Relaxed structures from a DFT study of these cases:
- bis(tert-butylimido)bis(dimethylamido)molybdenum adsorbed on a full inhibitor layer of bis(dimethylamino)dimethylsilane (bound by SiMe2(NMe2)2 → SiC4H12N* + C2H6N*; 1.1 per nm²) on bare TiN(100)
- the reaction Mo(NtBu)2(NMe2)2 → Mo(NtBu)2(NMe2)* + NMe2* (Mo(NtBu)2(NMe2)2 = bis(tert-butylimido)bis(dimethylamido)molybdenum) at a full inhibitor layer of bis(dimethylamino)dimethylsilane (bound by SiMe2(NMe2)2 → SiC4H12N* + C2H6N*; 1.1 per nm²) on bare TiN(100)
- the reaction [C4H12NSi]* + Mo(NtBu)2(NMe2)2 → NMe2* + [C4H12NSi]Mo(NtBu)2(NMe2)* (Mo(NtBu)2(NMe2)2 = bis(tert-butylimido)bis(dimethylamido)molybdenum) at a full inhibitor layer of bis(dimethylamino)dimethylsilane (bound by SiMe2(NMe2)2 → SiC4H12N* + C2H6N*; 1.1 per nm²) on bare TiN(100)
- bis(tert-butylimido)bis(dimethylamido)molybdenum adsorbed on a full inhibitor layer of bis(dimethylamino)dimethylsilane (bound by SiMe2(NMe2)2 → SiC4H12N* + C2H6N*; 1.1 per nm²), less one molecule per cell, on bare TiN(100)
- the reaction Mo(NtBu)2(NMe2)2 → Mo(NtBu)2(NMe2)* + NMe2* (Mo(NtBu)2(NMe2)2 = bis(tert-butylimido)bis(dimethylamido)molybdenum) at a full inhibitor layer of bis(dimethylamino)dimethylsilane (bound by SiMe2(NMe2)2 → SiC4H12N* + C2H6N*; 1.1 per nm²), less one molecule per cell, on bare TiN(100)

They can include metastable forms and reference structures, such as a clean host or a free molecule. Learned potentials proposed many of the starting structures, and made any amorphous part.

A slab (C18H48MoN86SiTi80), relaxed in r2SCAN+rVV10 with the first 80 atoms held:
234
Lattice="13.3585 0 0 0 13.3585 0 0 0 27.5" pbc="T T F"
N 0 0 6
N 6.679 0 6
Ti 4.676 0.668 6
Ti 11.355 0.668 6
N 2.672 1.336 6
N 9.351 1.336 6
Ti 0.668 2.004 6
Ti 7.347 2.004 6
N 5.343 2.672 6
N 12.023 2.672 6
Ti 3.34 3.34 6
Ti 10.019 3.34 6
N 1.336 4.008 6
N 8.015 4.008 6
Ti 6.011 4.676 6
Ti 12.691 4.676 6
N 4.008 5.343 6
N 10.687 5.343 6
Ti 2.004 6.011 6
Ti 8.683 6.011 6
N 0 6.679 6
N 6.679 6.679 6
Ti 4.676 7.347 6
Ti 11.355 7.347 6
N 2.672 8.015 6
N 9.351 8.015 6
Ti 0.668 8.683 6
Ti 7.347 8.683 6
N 5.343 9.351 6
N 12.023 9.351 6
Ti 3.34 10.019 6
Ti 10.019 10.019 6
N 1.336 10.687 6
N 8.015 10.687 6
Ti 6.011 11.355 6
Ti 12.691 11.355 6
N 4.008 12.023 6
N 10.687 12.023 6
Ti 2.004 12.691 6
Ti 8.683 12.691 6
Ti 0 0 8.112
Ti 6.679 0 8.112
N 4.676 0.668 8.112
N 11.355 0.668 8.112
Ti 2.672 1.336 8.112
Ti 9.351 1.336 8.112
N 0.668 2.004 8.112
N 7.347 2.004 8.112
Ti 5.343 2.672 8.112
Ti 12.023 2.672 8.112
N 3.34 3.34 8.112
N 10.019 3.34 8.112
Ti 1.336 4.008 8.112
Ti 8.015 4.008 8.112
N 6.011 4.676 8.112
N 12.691 4.676 8.112
Ti 4.008 5.343 8.112
Ti 10.687 5.343 8.112
N 2.004 6.011 8.112
N 8.683 6.011 8.112
Ti 0 6.679 8.112
Ti 6.679 6.679 8.112
N 4.676 7.347 8.112
N 11.355 7.347 8.112
Ti 2.672 8.015 8.112
Ti 9.351 8.015 8.112
N 0.668 8.683 8.112
N 7.347 8.683 8.112
Ti 5.343 9.351 8.112
Ti 12.023 9.351 8.112
N 3.34 10.019 8.112
N 10.019 10.019 8.112
Ti 1.336 10.687 8.112
Ti 8.015 10.687 8.112
N 6.011 11.355 8.112
N 12.691 11.355 8.112
Ti 4.008 12.023 8.112
Ti 10.687 12.023 8.112
N 2.004 12.691 8.112
N 8.683 12.691 8.112
N 13.357 0 10.237
Ti 4.698 0.663 10.242
Ti 11.354 0.662 10.206
N 2.678 1.332 10.235
N 9.362 1.348 10.238
Ti 0.681 2.039 10.21
Ti 7.354 1.995 10.235
N 5.345 2.671 10.239
N 12.022 2.677 10.243
Ti 3.325 3.337 10.206
Ti 10.03 3.386 10.232
N 8.02 4.011 10.229
Ti 6.017 4.668 10.235
Ti 12.692 4.697 10.24
N 4.007 5.35 10.235
Ti 1.983 5.98 10.218
Ti 8.716 6.005 10.207
N 6.682 6.678 10.232
Ti 4.676 7.374 10.197
N 2.661 8.009 10.241
N 9.347 8.017 10.242
Ti 0.633 8.673 10.239
Ti 7.31 8.697 10.218
N 12.021 9.339 10.248
Ti 3.373 10.017 10.231
Ti 10.053 10.003 10.214
N 1.34 10.677 10.237
N 8.018 10.684 10.232
Ti 12.685 11.329 10.21
Ti 5.993 11.353 10.232
N 4.005 12.028 10.233
N 10.682 12.022 10.232
Ti 2.009 12.693 10.23
Ti 8.658 12.697 10.23
N 6.68 13.355 10.238
N 1.332 4.008 10.251
N 10.694 5.348 10.259
N 0 6.679 10.271
Ti 11.367 7.325 10.303
N 5.341 9.353 10.255
Ti 9.373 1.344 12.225
Ti 2.59 1.355 12.22
Ti 12.03 2.678 12.229
Ti 5.378 2.76 12.229
Ti 8.037 4.017 12.237
Ti 3.992 5.346 12.217
Ti 6.653 6.667 12.211
Ti 2.687 8.034 12.227
Ti 9.291 8.03 12.22
Ti 1.31 10.695 12.218
Ti 8.01 10.687 12.212
Ti 3.971 11.932 12.237
Ti 10.674 12.03 12.217
Ti 13.345 13.345 12.215
N 0.661 1.986 12.347
N 3.368 3.335 12.319
N 12.697 4.641 12.317
N 8.668 6.026 12.296
N 4.667 7.324 12.322
N 9.997 10.023 12.323
N 6.011 11.359 12.342
Ti 6.805 13.345 12.31
N 11.36 0.67 12.381
N 7.359 2.017 12.375
N 10.032 3.336 12.384
N 6.014 4.687 12.396
N 2.018 6.018 12.37
Ti 0.053 6.647 12.387
N 11.345 7.358 12.403
N 0.7 8.704 12.352
N 7.348 8.678 12.374
Ti 12.01 9.363 12.405
N 3.329 10.016 12.366
N 12.682 11.368 12.353
N 1.993 12.692 12.387
N 8.709 12.686 12.399
Ti 1.372 3.977 12.523
Ti 5.365 9.328 12.529
Ti 10.686 5.382 12.615
N 4.664 0.672 12.666
Si 4.896 0.489 14.38
H 8.593 3.795 14.47
N 1.48 3.889 14.474
N 10.54 5.755 14.549
N 5.278 9.142 14.519
N 6.606 0.019 14.641
H 7.812 5.416 14.61
Mo 11.882 7.187 14.578
N 11.813 9.348 14.567
H 3.36 4.795 14.679
H 3.179 9.097 14.673
H 3.931 11.495 14.671
H 13.178 2.654 14.766
H 9.719 9.428 14.837
H 0.544 9.511 14.818
H 6.213 11.297 14.841
H 7.309 1.999 14.878
H 5.144 2.942 14.933
H 7.345 9.097 14.907
H 13.008 11.055 14.915
H 7.916 11.78 15.023
H 8.535 0.74 15.076
C 8.39 4.653 15.13
H 3.986 7.574 15.131
H 10.546 10.977 15.059
C 3.829 12.494 15.12
H 2.773 12.773 15.097
H 3.502 2.361 15.157
C 2.389 4.74 15.193
C 4.07 8.679 15.155
C 10.629 9.888 15.225
C 12.985 9.986 15.174
C 6.877 12.062 15.24
C 7.488 1.006 15.276
C 4.554 2.085 15.283
C 0.366 3.456 15.277
H 2.008 5.766 15.287
H 6.498 7.601 15.33
C 6.408 8.708 15.306
H 13.021 4.274 15.475
H 10.687 3.28 15.618
C 9.722 5.215 15.645
H 7.79 4.275 15.962
N 12.762 7.065 16.107
H 0.697 3.053 16.249
H 2.597 4.357 16.206
H 8.841 7.125 16.164
H 4.026 8.971 16.216
H 4.126 12.358 16.166
C 10.462 4.07 16.34
H 10.671 9.715 16.309
H 12.96 9.9 16.265
H 6.767 12.097 16.332
H 7.349 1.019 16.365
H 4.76 1.98 16.353
H 6.319 9.029 16.357
H 2.071 7.25 16.569
C 9.39 6.318 16.657
H 11.4 4.424 16.763
H 1.368 8.83 16.921
H 9.852 3.646 17.142
H 10.31 6.733 17.065
C 1.445 7.801 17.269
H 0.834 5.113 17.374
C 0.062 7.147 17.391
H 8.775 5.927 17.473
C 0.228 5.753 18.01
H 12.381 8.985 17.954
H 12.615 5.28 18.157
H 1.944 7.806 18.242
C 12.554 7.984 18.348
H 11.586 7.508 18.511
H 0.716 5.838 18.984
H 13.056 8.077 19.313
